Relaxed crystal structures

Cr5O12 (Pbcn), relaxed in r2SCAN+U:
{"group": "Pbcn", "cell": {"a": 12.022, "b": 8.213, "c": 8.19}, "sites": [["Cr", "4c", 0, 0.1054, 0.25], ["Cr", "8d", 0.0869, 0.2521, 0.6101], ["Cr", "8d", 0.172, 0.3892, 0.9743], ["O", "8d", 0.0707, 0.2241, 0.3758], ["O", "8d", 0.0794, 0.2753, 0.8544], ["O", "8d", 0.0798, 0.0138, 0.6421], ["O", "8d", 0.0998, 0.4863, 0.5916], ["O", "8d", 0.2465, 0.4926, 0.8598], ["O", "8d", 0.2477, 0.2294, 0.589]]}

Sr2CrO5 (C2/m), relaxed in r2SCAN+U:
{"group": "C2/m", "cell": {"a": 13.182, "b": 5.842, "c": 7.247, "beta": 112.32}, "sites": [["Sr", "4i", -0.0026, 0, 0.2422], ["Sr", "4i", 0.3508, 0, 0.891], ["Cr", "4i", 0.3225, 0, 0.3568], ["O", "4g", 0, 0.2481, 0], ["O", "4i", 0.2017, 0, 0.3697], ["O", "4i", 0.4139, 0, 0.5835], ["O", "8j", 0.166, 0.27, 0.7689]]}

Sr2CrO4 (Pna21), relaxed in r2SCAN+U:
{"group": "Pna2_1", "cell": {"a": 14.157, "b": 5.809, "c": 10.014}, "sites": [["Sr", "4a", 0.0477, 0.2282, 0], ["Sr", "4a", 0.1199, 0.1908, 0.3641], ["Sr", "4a", 0.1301, 0.7219, 0.7755], ["Sr", "4a", 0.2048, 0.6903, 0.1389], ["Cr", "4a", 0.0245, 0.2755, 0.65], ["Cr", "4a", 0.2286, 0.6954, 0.4917], ["O", "4a", 0.0129, 0.054, 0.7671], ["O", "4a", 0.0302, 0.475, 0.22], ["O", "4a", 0.0453, 0.7798, 0.0056], ["O", "4a", 0.1225, 0.8422, 0.5258], ["O", "4a", 0.1386, 0.3634, 0.5996], ["O", "4a", 0.1997, 0.14, 0.135], ["O", "4a", 0.2061, 0.445, 0.9295], ["O", "4a", 0.2558, -0.0007, 0.8579]]}

SrCr10O15 (Cmce), relaxed in r2SCAN+U:
{"group": "Cmce", "cell": {"a": 11.47, "b": 10.147, "c": 9.369}, "sites": [["Sr", "4a", 0, 0, 0], ["Cr", "8f", 0, 0.1844, 0.3655], ["Cr", "16g", 0.1262, 0.0824, 0.6444], ["Cr", "16g", 0.2452, 0.1644, 0.1161], ["O", "4b", 0.5, 0, 0], ["O", "8d", 0.2533, 0, 0], ["O", "8e", 0.25, 0.3166, 0.25], ["O", "8f", 0, 0.1409, 0.7666], ["O", "16g", 0.1284, 0.2365, 0.5055], ["O", "16g", 0.1299, 0.0922, 0.2562]]}

SrCr10O15 (Cmce), relaxed in r2SCAN:
{"group": "Cmce", "cell": {"a": 11.342, "b": 10.148, "c": 9.361}, "sites": [["Sr", "4a", 0, 0, 0], ["Cr", "8f", 0, 0.1865, 0.3645], ["Cr", "16g", 0.1288, 0.0841, 0.6418], ["Cr", "16g", 0.2456, 0.1636, 0.1184], ["O", "4b", 0.5, 0, 0], ["O", "8d", 0.2528, 0, 0], ["O", "8e", 0.25, 0.3195, 0.25], ["O", "8f", 0, 0.1437, 0.7606], ["O", "16g", 0.1281, 0.239, 0.5045], ["O", "16g", 0.1279, 0.0898, 0.2565]]}

SrCrO4 (I41/a), relaxed in r2SCAN+U:
{"group": "I4_1/a", "origin": 2, "cell": {"a": 5.19, "c": 12.322}, "sites": [["Sr", "4a", 0, 0.25, 0.125], ["Cr", "4b", 0, 0.25, 0.625], ["O", "16f", 0.1069, 0.0102, 0.6995]]}

Sr3Cr2O7 (I4/mmm), relaxed in r2SCAN+U:
{"group": "I4/mmm", "cell": {"a": 3.854, "c": 19.803}, "sites": [["Sr", "2a", 0, 0, 0], ["Sr", "4e", 0, 0, 0.1817], ["Cr", "4e", 0, 0, 0.4041], ["O", "2b", 0, 0, 0.5], ["O", "4e", 0, 0, 0.3088], ["O", "8g", 0, 0.5, 0.0949]]}
